Relaxed structures: amorphous Y55Si38Al7 oxynitride with 11% N

A learned potential made each cell by melting and quenching, and DFT then relaxed it at 0 K.

A cell of the glass, with its volume free (Al3N7O57Si15Y22), relaxed in r2SCAN+rVV10:
104
Lattice="11.1561 0 0 0 11.1561 0 0 0 11.1561" pbc="T T T"
O 8.051 9.162 0.032
Y 3.364 5.849 0.403
O 8.768 5.361 0.498
O 10.821 9.624 0.517
Al 5.959 3.115 0.552
O 5.132 1.499 0.748
Y 10.84 5.998 0.691
O 1.507 4.703 0.834
O 6.524 6.815 0.788
O 8.929 0.235 0.858
O 0.021 2.378 0.914
Si 9.295 9.793 0.924
Y 0.822 0.135 1.254
O 3.711 7.814 1.433
Si 1.203 3.281 1.515
O 2.528 2.348 1.601
Al 7.393 5.495 1.614
Y 8.926 2.319 1.738
O 3.537 10.602 1.817
O 6.182 10.566 1.835
Si 4.881 0.372 1.927
O 6.62 3.952 1.945
Y 6.695 8.437 2.175
O 8.925 9.179 2.43
O 10.976 7.199 2.572
O 9.743 4.105 2.746
O 4.047 5.614 2.776
O 10.48 0.87 2.948
O 1.184 9.692 2.895
Si 3.765 7.225 2.993
O 1.071 3.739 3.146
O 7.573 6.373 3.13
O 7.689 1.423 3.239
O 4.651 1.047 3.395
Si 0.805 8.198 3.435
Y 3.005 2.658 3.828
N 2.331 7.562 3.838
N 5.01 8.094 3.807
Si 10.781 3.96 3.95
Y 3.172 9.98 3.944
Y 8.58 10.816 3.952
Y 9.267 7.168 4.245
Si 11.124 1.017 4.427
N 1.686 0.852 4.542
Y 5.68 5.238 4.484
O 7.372 9.024 4.456
Y 6.304 1.901 4.769
O 10.6 5.263 4.938
O 11.151 8.247 4.88
N 10.661 2.598 5.036
O 4.622 3.237 5.083
O 7.258 3.816 5.081
Si 6.068 8.315 5.165
O 10.344 11.025 5.265
Y 1.825 6.164 5.643
O 1.985 3.845 5.73
O 3.924 5.708 5.896
N 6.613 6.818 5.863
O 3.818 0.313 5.995
Si 2.219 0.473 6.138
O 7.555 0.642 6.06
Y 8.948 3.872 6.292
Al 0.725 2.864 6.426
O 5.315 9.112 6.368
O 9.055 7.762 6.488
O 1.678 10.11 6.521
O 2.659 7.699 6.888
Y 10.426 9.475 6.858
Y 3.738 3.447 7.146
Si 7.794 6.909 7.103
O 1.619 1.555 7.165
Y 4.732 7.041 7.487
Si 8.164 0.803 7.598
O 10.958 3.731 7.608
O 8.443 5.487 7.648
Si 2.101 8.974 7.688
O 8.434 2.42 7.875
O 9.428 11.033 7.887
O 5.165 4.751 8.029
Y 5.004 10.819 7.972
O 6.998 7.62 8.337
O 0.838 5.999 8.35
O 4.256 1.706 8.45
N 0.663 8.704 8.463
O 6.986 0.353 8.63
O 3.358 9.418 8.587
Si 0.639 4.43 8.844
O 2.096 3.717 8.987
Si 0.51 7.322 9.371
Y 8.627 3.866 9.625
Si 5.316 5.011 9.624
O 4.515 6.478 9.739
O 6.91 5.103 9.88
O 10.167 7.132 10.016
O 10.754 4.383 10.072
Y 7.897 7.146 10.244
O 5.141 10.28 10.224
Y 3.211 2.07 10.276
O 1.553 7.122 10.646
O 2.206 0.164 10.743
Y 6.966 0.114 10.817
N 4.629 3.978 10.78
Y 3.318 9.441 10.878
O 7.518 2.458 11.014

A cell of the glass, with its volume free (Al2N7O54Si15Y21), relaxed in r2SCAN+rVV10:
99
Lattice="11.0041 0 0 0 11.0041 0 0 0 11.0041" pbc="T T T"
Y 2.72 7.311 0.015
O 1.45 9.214 0.138
Y 5.14 0.092 0.483
Si 9.481 7.06 0.805
Y 8.236 9.845 0.999
Y 6.468 5.867 1.113
O 7.05 0.877 1.171
O 9.994 0.022 1.254
O 2.692 5.143 1.287
O 9.031 2.938 1.395
O 10.04 5.58 1.421
O 4.508 6.941 1.385
O 10.31 8.359 1.414
O 1.041 1.97 1.495
N 8.005 7.421 1.519
Y 2.934 2.864 1.582
Si 0.856 8.828 1.633
O 1.601 7.446 2.025
Si 9.245 4.324 2.219
Si 3.86 5.739 2.28
O 4.128 10.085 2.279
O 4.687 1.638 2.433
Y 6.692 2.706 2.448
O 4.993 4.56 2.471
O 1.131 10.046 2.627
Y 10.334 1.448 2.736
O 7.749 4.728 2.659
Y 0.945 5.44 2.96
Si 7.833 7.722 3.203
O 7.466 9.372 3.176
Si 4.303 0.321 3.343
O 2.137 3.677 3.425
O 10.242 3.987 3.446
O 6.401 6.945 3.56
O 3.495 6.361 3.726
O 8.186 1.62 3.826
Y 4.775 8.507 3.98
O 2.952 0.677 4.167
N 9.148 7.375 4.205
Al 1.63 10.231 4.301
O 5.496 10.754 4.256
O 0.549 0.788 4.67
O 6.31 3.172 4.708
Al 7.209 10.324 4.768
Y 5.524 5.308 4.874
O 0.647 5.854 5.029
O 2.893 9.123 5.018
Y 1.915 2.514 5.122
O 0.29 9.205 5.135
Si 7.483 2.168 5.205
Si 9.768 8.576 5.215
O 8.954 10.038 5.302
O 6.628 8.862 5.625
O 3.656 4.555 5.698
Y 2.366 6.875 5.83
O 7.01 0.799 5.934
Y 9.674 5.697 5.854
O 8.511 3.106 6.103
N 4.679 7.25 6.146
Y 10.578 0.052 6.466
O 7.087 6.166 6.681
Si 6.247 7.655 6.699
O 9.743 7.82 6.683
N 10.936 2.469 7.053
N 2.648 2.751 7.276
Si 3.503 4.192 7.253
Si 9.28 2.555 7.497
Y 3.738 9.034 7.476
O 1.792 8.113 7.582
O 4.531 10.985 7.749
N 8.854 0.925 7.767
O 10.862 5.62 7.785
O 2.53 5.387 7.86
Y 6.739 10.829 8.023
O 4.874 3.974 8.123
N 6.264 8.549 8.149
Si 1.206 2.447 8.164
O 8.569 3.516 8.627
Y 10.853 7.857 8.613
O 10.648 10.093 8.579
Si 1.105 5.216 8.729
Y 4.003 1.69 8.834
Y 6.78 4.872 8.807
O 1.652 1.057 8.872
Si 9.568 0.173 9.116
O 1.097 3.681 9.282
O 6.072 1.277 9.591
O 4.087 8.288 9.636
Si 5.741 8.156 9.703
O 1.186 6.324 9.887
O 8.304 10.52 9.863
O 10.188 1.377 9.998
O 6.152 6.595 10.02
O 9.464 7.152 10.223
Y 8.026 2.132 10.513
O 6.179 9.24 10.846
O 3.374 1.314 10.943
O 6.807 4.001 10.893
Y 1.017 0.485 10.96

A cell of the glass, with its volume free (Al3N7O57Si15Y22), relaxed in r2SCAN+rVV10:
104
Lattice="11.064 0 0 0 11.064 0 0 0 11.064" pbc="T T T"
Si 2.456 0.853 0.085
Y 7.084 11.036 0.287
O 7.661 2.118 0.448
O 1.049 4.567 0.637
N 9.523 10.52 0.725
O 2.677 10.327 0.795
Y 4.76 3.024 0.912
Si 2.117 8.745 0.95
Si 10.695 0.618 1.141
O 6.534 9.134 1.127
N 2.692 2.003 1.239
O 10.43 2.247 1.216
Si 7.002 6.037 1.155
N 8.648 6.22 1.383
O 3.392 7.797 1.368
O 6.564 4.486 1.571
Y 8.693 3.692 1.731
Y 9.726 8.185 2.024
O 5.97 6.848 2.124
O 1.043 8.485 2.13
Y 1.377 3.55 2.429
O 6.66 0.253 2.516
O 0.407 0.334 2.58
O 4.084 4.269 2.93
Y 2.807 0.394 2.957
Y 5.92 9.029 3.134
O 4.818 1.828 3.239
O 10.301 4.205 3.203
O 7.332 2.82 3.509
Si 6.42 1.443 3.562
O 1.369 5.694 3.581
Y 2.765 7.491 3.607
O 3.834 9.625 3.639
Y 6.062 5.067 3.803
O 10.081 6.916 3.894
O 7.943 9.147 4.002
O 9.156 0.731 4.064
Si 3.986 3.09 4.084
Si 10.88 5.51 4.061
N 2.442 2.565 4.249
Al 10.879 0.255 4.353
O 5.102 7.052 4.492
O 1.723 0.082 4.791
Al 8.014 10.755 4.843
O 10.616 9.58 4.877
O 6.508 0.696 5.025
Y 9.233 2.983 5.069
O 5.067 3.468 5.221
O 7.906 5.293 5.198
O 1.977 8.371 5.408
O 10.748 4.852 5.546
Y 8.917 7.949 5.547
Al 1.582 1.723 5.591
N 10.873 1.636 5.757
Si 5.439 7.545 6.024
Si 0.603 8.998 6.001
O 5.272 9.155 6.081
Y 3.346 10.285 6.193
O 8.354 10.186 6.512
O 8.219 2.179 6.738
N 6.966 7.311 6.708
O 10.794 7.82 6.745
Si 7.529 5.672 6.771
O 2.638 1.431 6.938
O 4.273 6.758 6.864
O 0.961 10.172 7.06
Y 6.109 2.315 7.174
O 6.378 4.666 7.226
Y 0.097 5.757 7.434
Y 9.705 0.725 7.501
O 4.834 0.241 7.657
O 8.866 5.793 7.729
Y 6.639 9.759 7.912
Si 3.329 7.324 8.048
O 3.052 8.894 7.958
O 2.046 6.363 8.146
O 4.211 3.019 8.345
Si 2.841 2.146 8.394
O 1.53 3.021 8.761
O 6.643 0.676 9.059
Y 5.243 4.915 9.113
Y 1.47 9.961 9.139
O 10.373 10.197 9.107
O 9.308 1.976 9.326
O 6.743 3.319 9.345
Si 4.904 0.353 9.404
O 4.125 6.921 9.414
N 3.029 0.76 9.505
O 11.008 5.424 9.535
O 7.977 9.407 9.727
O 5.117 9.787 9.755
Si 8.059 2.751 10.055
Y 9.031 6.251 10.102
Y -0.001 3.255 10.274
Si 9.488 9.593 10.324
Y 2.088 5.881 10.425
O 1.696 8.246 10.535
O 8.925 4.082 10.598
O 6.622 6.289 10.598
O 3.904 4.581 10.792
O 9.982 8.109 10.825
O 0.785 0.634 10.911
O 5.064 1.057 10.942
Y 5.169 8.025 11.045

A cell of the glass, with its volume free (Al3N7O57Si15Y22), relaxed in r2SCAN+rVV10:
104
Lattice="11.1449 0 0 0 11.1449 0 0 0 11.1449" pbc="T T T"
Al 10.456 1.471 0.087
N 2.623 3.891 0.058
Y 2.978 1.512 0.277
O 3.612 8.113 0.296
Al 9.387 10.093 0.32
Y 7.436 1.363 0.516
O 9.646 3.023 0.476
O 0.05 9.937 0.598
O 7.003 7.353 0.742
O 10.412 5.918 0.895
O 5.042 0.59 1.102
Y 8.261 4.823 1.125
N 0.766 1.383 1.237
O 6.77 3.243 1.198
O 2.576 10.535 1.184
Si 7.225 8.89 1.302
O 9.34 0.478 1.536
Y 4.936 6.695 1.52
Si 0.995 10.905 1.554
Si 2.652 3.966 1.778
O 1.249 7.184 1.805
O 8.747 9.069 1.837
O 3.391 2.562 2.246
N 1.056 4.356 2.234
Si 0.318 5.879 2.18
N 5.906 9.369 2.196
O 3.779 4.954 2.499
Si 5.563 11.009 2.469
Y 2.55 8.74 2.589
O 6.813 0.914 2.756
O 6.455 5.431 2.791
Y 10.576 2.535 2.855
Y 5.48 3.132 2.923
O 9.357 4.269 2.939
O 0.758 10.264 3.048
N 4.127 7.519 3.477
Y 9.639 10.199 3.497
O 10.849 6.305 3.661
O 4.763 10.94 3.891
Si 6.742 5.444 4.393
O 9.33 0.985 4.479
Y 3.381 5.802 4.568
Y 5.486 8.832 4.576
O 7.417 3.964 4.701
O 1.676 7.697 4.743
O 10.211 8.554 4.831
O 7.729 9.711 4.779
Y 7.052 0.617 4.947
O 7.805 6.567 4.868
Si 0.07 7.329 4.889
O 5.398 2.167 4.976
Y 9.468 4.901 5.029
O 2.153 1.805 5.253
N 10.8 3.096 5.263
O 5.362 5.235 5.27
O 1.964 4.501 5.692
O 3.521 9.457 5.679
Si 1.269 3.018 5.793
Y 3.896 0.739 5.897
Al 9.604 1.901 5.976
Si 2.353 8.478 6.129
O 10.892 6.421 6.187
Y 8.545 8.265 6.35
O 6.116 7.999 6.54
O 7.899 1.724 6.595
Y 6.323 3.432 6.621
O 1.09 9.342 6.571
O 5.7 10.604 6.701
O 2.709 7.191 7.058
O 8.233 4.414 7.319
O 1.256 2.874 7.502
O 10.146 1.543 7.617
O 4.883 2.032 7.555
Si 5.912 9.233 7.569
Y 1.233 5.394 7.683
O 9.995 9.86 7.697
O 8.793 6.841 8.025
Si 0.452 9.836 7.991
O 1.097 0.208 8.188
O 7.449 9.382 8.168
Si 0.459 1.685 8.311
Y 8.378 0.26 8.361
Si 8.92 5.268 8.519
O 10.47 4.786 8.74
O 3.29 4.907 8.65
O 5.051 8.737 8.887
Si 5.025 1.589 9.124
O 1.103 8.873 9.115
Y 3.348 7.156 9.398
O 6.624 1.218 9.486
N 3.91 0.474 9.653
Y 7.696 7.696 9.732
O 1.33 6.215 9.827
O 0.37 2.158 9.85
O 4.803 3.029 9.966
O 8.171 5.394 9.984
Si 3.846 4.352 10.089
O 9.363 0.4 10.272
O 9.438 8.585 10.45
O 4.646 5.679 10.637
Y 0.358 4.308 10.758
Y 4.682 9.975 10.821
Y 0.27 7.854 10.864
O 7.232 9.9 11.112

A cell of the glass, with its volume free (Al3N7O57Si15Y22), relaxed in r2SCAN+rVV10:
104
Lattice="11.1918 0 0 0 11.1918 0 0 0 11.1918" pbc="T T T"
O 0.432 3.289 0.087
Si 2.044 7.062 0.196
Si 9.178 10.547 0.276
O 8.509 3.679 0.437
O 9.501 0.927 0.603
O 5.499 3.582 0.746
Y 2.457 3.44 0.768
Y 10.339 4.714 1.207
O 7.773 10.115 1.19
Al 5.388 5.342 1.272
N 6.13 0.929 1.516
O 10.137 9.822 1.529
Si 5.242 2.331 1.806
Y 7.628 7.772 1.832
O 3.755 5.162 1.943
O 1.946 7.137 1.897
O 3.658 2.135 2.096
O 9.816 6.646 2.241
Y 8.028 2.798 2.396
Si 6.973 10.955 2.443
O 6.248 6.187 2.517
Y 0.068 8.266 2.494
Y 10.423 0.501 2.684
O 10.212 2.751 2.65
O 1.356 4.693 2.734
Si 2.536 5.836 2.775
O 5.851 2.987 3.196
N 6.202 9.652 3.19
O 8.106 0.637 3.328
O 1.215 1.058 3.437
O 8.268 4.52 3.651
O 1.459 9.599 3.761
O 8.273 8.076 3.975
O 2.985 6.454 4.193
Y 0.404 3.211 4.286
O 3.514 11.006 4.293
Si 1.894 11.076 4.327
Y 4.014 2.022 4.44
Y 6.279 5.136 4.529
Y 9.431 6.185 4.496
Si 6.956 8.905 4.504
Y 3.842 8.723 4.633
O 10.206 10.594 4.612
O 0.053 7.463 4.695
O 5.886 7.705 4.993
O 2.179 2.675 5.342
Y 8.744 0.593 5.63
N 4.941 3.637 5.632
O 10.959 4.913 5.596
Y 0.193 9.27 5.836
O 10.427 2.104 5.88
N 7.269 9.894 5.854
O 5.485 0.934 6.046
Y 1.637 6.259 6.045
O 1.513 11.131 5.965
O 7.899 5.767 6.09
O 7.681 2.493 6.193
O 2.356 8.421 6.184
O 4.684 9.647 6.631
Si 5.948 10.653 6.579
Al 6.01 2.539 6.663
O 4.934 5.906 6.794
Y 9.269 3.826 6.938
Si 4.314 4.422 7.01
Y 6.55 7.242 7.122
Y 1.166 1.982 7.166
O 2.693 4.577 7.311
Y 2.849 10.119 7.762
O 9.288 10.542 7.828
O 3.163 1.179 8.082
O 6.558 10.999 8.103
N 5.098 3.324 8.199
O 1.202 6.749 8.198
N 0.625 9.424 8.225
O 11.09 3.444 8.259
Si 7.882 10.158 8.639
O 7.495 8.613 8.736
O 8.354 3.072 8.826
O 10.035 7.529 8.765
Si 10.702 10.522 8.839
O 0.005 0.849 8.855
Si 3.99 2.263 9.035
O 7.817 6.011 9.021
O 5.251 7.398 9.031
Si 0.439 7.925 9.083
Y 1.274 4.755 9.205
O 4.018 9.743 9.682
O 2.832 3.147 9.794
Si 9.227 6.544 9.765
Y 6.836 3.973 10.007
O 4.911 1.532 10.139
Y 9.99 2.43 10.082
Al 6.825 7.293 10.063
O 7.957 10.88 10.114
O 10.236 5.384 10.238
Si 4.569 8.306 10.182
O 10.158 9.989 10.257
N 0.834 7.919 10.715
Y 5.814 10.947 10.76
O 6.137 5.896 11.006
O 8.453 7.384 10.966
O 2.021 5.465 11.139
O 5.935 8.617 11.089
O 3.58 7.53 11.165

A cell of the glass, with its volume free (Al3N7O57Si15Y22), relaxed in r2SCAN+rVV10:
104
Lattice="11.2976 0 0 0 11.2976 0 0 0 11.2976" pbc="T T T"
O 8.085 4.74 0.124
Si 0.348 10.371 0.139
Y 8.546 2.619 0.175
O 5.723 3.539 0.185
Si 6.493 4.972 0.382
O 10.725 2.533 0.694
O 4.191 9.199 0.665
O 8.508 8.535 0.826
O 0.466 8.976 1.04
O 1.179 0.157 1.104
O 1.162 5.945 1.341
O 3.34 2.237 1.487
Y 10.427 7.207 1.529
Y 3.473 11.082 1.515
Y 2.594 7.97 1.59
O 6.247 5.215 1.97
O 5.46 0.625 2.122
O 7.778 2.377 2.124
Y 1.123 2.316 2.319
Y 5.572 2.837 2.334
Si 8.251 9.037 2.374
O 7.787 10.624 2.544
O 9.091 6.09 2.925
Al 7.356 6.241 2.885
N 2.537 9.675 2.911
Si 1.388 5.767 2.969
N 7.072 8.041 3.052
Y 0.325 10.223 3.077
O 2.967 6.176 3.196
O 9.679 8.888 3.203
Si 6.391 11.218 3.22
O 10.964 1.069 3.396
O 0.562 7.151 3.437
N 0.748 4.36 3.637
Y 8.922 1.743 3.896
O 5.524 10.018 3.853
O 4.678 3.357 4.237
O 2.063 1.698 4.285
O 6.829 0.937 4.4
O 6.632 5.686 4.354
Si 6.203 8.618 4.366
Y 10.112 6.831 4.789
Y 4.309 5.577 4.918
O 4.969 7.72 4.873
O 7.91 3.347 5.045
Y 2.806 9.083 5.016
Al 3.309 2.606 5.059
O 0.866 10.11 5.167
Si 0.914 4.277 5.337
Si 7.391 4.835 5.478
O 9.587 0.432 5.605
Y 0.486 0.878 5.716
O 2.527 4.101 5.677
O 7.045 8.908 5.761
O 8.745 5.555 5.994
O 0.537 5.767 6.023
O 11.222 3.205 6.097
Y 6.193 2.234 6.161
O 3.062 7.121 6.249
O 4.096 1.704 6.295
O 4.216 9.973 6.373
N 6.047 4.585 6.482
Y 8.846 9.974 6.464
O 10.127 8.182 6.552
Al 1.71 6.543 7.145
Y 5.203 8.313 7.202
O 1.672 0.376 7.647
Y 9.523 4.059 7.588
Y 3.993 0.212 7.791
O 8.034 2.376 7.774
O 6.126 0.729 7.91
Si 5.97 4.783 8.133
Si 10.502 7.675 8.083
O 2.295 5.377 8.331
O 10.116 6.099 8.306
N 0.908 7.796 8.302
O 8.537 11.038 8.276
O 4.929 6.283 8.405
Si 7.586 1.041 8.571
O 7.476 5.018 8.671
N 4.729 3.805 8.776
O 3.459 9.019 8.764
Si 3.772 5.182 8.997
O 9.465 8.485 9.06
O 6.443 8.776 9.188
Si 1.538 0.415 9.263
Si 1.939 8.72 9.348
O 10.174 3.502 9.643
O 0.318 1.363 9.705
O 3.01 0.961 9.806
N 1.217 10.168 9.95
Y 8.451 6.5 9.975
O 7.608 1.026 10.204
Y 8.365 10 10.259
Y 1.068 5.792 10.357
Y 4.836 7.951 10.375
Si 0.031 2.75 10.49
O 1.427 3.559 10.638
O 3.463 5.339 10.584
O 2.277 7.702 10.598
Y 3.628 2.967 10.737
O 6.239 6.357 10.901
O 10.379 6.412 10.918
O 10.101 10.764 11.28
